Relaxed surfaces of TiN (Fm-3m)

Miller indices refer to the conventional cell with roughly a = 4.2 Å. A slab's termination, or an adsorbate's site, needn't be the most stable one. Unless it was free, the lattice is the bulk crystal's, which may come from another functional.

A (100) slab with O added as an adsorbate (25 N, 1 O and 25 Ti atoms), relaxed in r2SCAN with the first 30 atoms held:
51
Lattice="2.9928 5.9855 0 -5.9855 2.9928 0 0 0 23.1648" pbc="T T F"
N -1.496 1.496 6.045
N -4.489 4.489 6.045
N -1.496 4.489 6.045
N 1.496 4.489 6.045
N -1.496 7.482 6.045
Ti 0 0 6.214
Ti -2.993 2.993 6.214
Ti 0 2.993 6.214
Ti -2.993 5.986 6.214
Ti 0 5.986 6.214
N 0 0 8.217
Ti -1.496 1.496 8.21
N -2.993 2.993 8.217
N 0 2.993 8.217
Ti -4.489 4.489 8.21
Ti -1.496 4.489 8.21
Ti 1.496 4.489 8.21
N -2.993 5.986 8.217
N 0 5.986 8.217
Ti -1.496 7.482 8.21
Ti 0 0 10.332
N -1.496 1.496 10.332
Ti -2.993 2.993 10.332
Ti 0 2.993 10.332
N -4.489 4.489 10.332
N -1.496 4.489 10.332
N 1.496 4.489 10.332
Ti -2.993 5.986 10.332
Ti 0 5.986 10.332
N -1.496 7.482 10.332
N 0 0 12.414
Ti -1.468 1.455 12.46
N -2.983 2.991 12.458
N 0.001 3.003 12.457
Ti -4.531 4.461 12.46
Ti -1.497 4.489 12.452
Ti 1.538 4.517 12.46
N -2.994 5.975 12.459
N -0.01 5.987 12.458
Ti -1.524 7.524 12.46
Ti -3.018 2.999 14.456
Ti -0.007 2.967 14.456
Ti -2.986 6.011 14.457
Ti 0.026 5.979 14.456
N -1.51 1.508 14.581
N -4.477 4.502 14.58
N -1.497 4.489 14.589
N 1.485 4.476 14.581
N -1.483 7.47 14.58
Ti 0 0 15.109
O 0.001 0 16.734

A (100) slab (25 N and 25 Ti atoms), relaxed in r2SCAN with the first 30 atoms held:
50
Lattice="2.9928 5.9855 0 -5.9855 2.9928 0 0 0 23.1648" pbc="T T F"
N -1.496 1.496 6.045
N -4.489 4.489 6.045
N -1.496 4.489 6.045
N 1.496 4.489 6.045
N -1.496 7.482 6.045
Ti 0 0 6.214
Ti -2.993 2.993 6.214
Ti 0 2.993 6.214
Ti -2.993 5.986 6.214
Ti 0 5.986 6.214
N 0 0 8.217
Ti -1.496 1.496 8.21
N -2.993 2.993 8.217
N 0 2.993 8.217
Ti -4.489 4.489 8.21
Ti -1.496 4.489 8.21
Ti 1.496 4.489 8.21
N -2.993 5.986 8.217
N 0 5.986 8.217
Ti -1.496 7.482 8.21
Ti 0 0 10.332
N -1.496 1.496 10.332
Ti -2.993 2.993 10.332
Ti 0 2.993 10.332
N -4.489 4.489 10.332
N -1.496 4.489 10.332
N 1.496 4.489 10.332
Ti -2.993 5.986 10.332
Ti 0 5.986 10.332
N -1.496 7.482 10.332
N 0 0 12.447
Ti -1.496 1.496 12.447
N -2.992 2.993 12.447
N 0 2.993 12.447
Ti -4.49 4.489 12.446
Ti -1.496 4.489 12.446
Ti 1.497 4.489 12.447
N -2.992 5.985 12.447
N -0.001 5.985 12.447
Ti -1.496 7.483 12.446
Ti 0 0 14.447
Ti -2.992 2.993 14.447
Ti 0 2.993 14.447
Ti -2.993 5.985 14.447
Ti 0 5.985 14.447
N -1.497 1.496 14.614
N -4.489 4.489 14.614
N -1.496 4.489 14.613
N 1.496 4.489 14.614
N -1.496 7.482 14.614
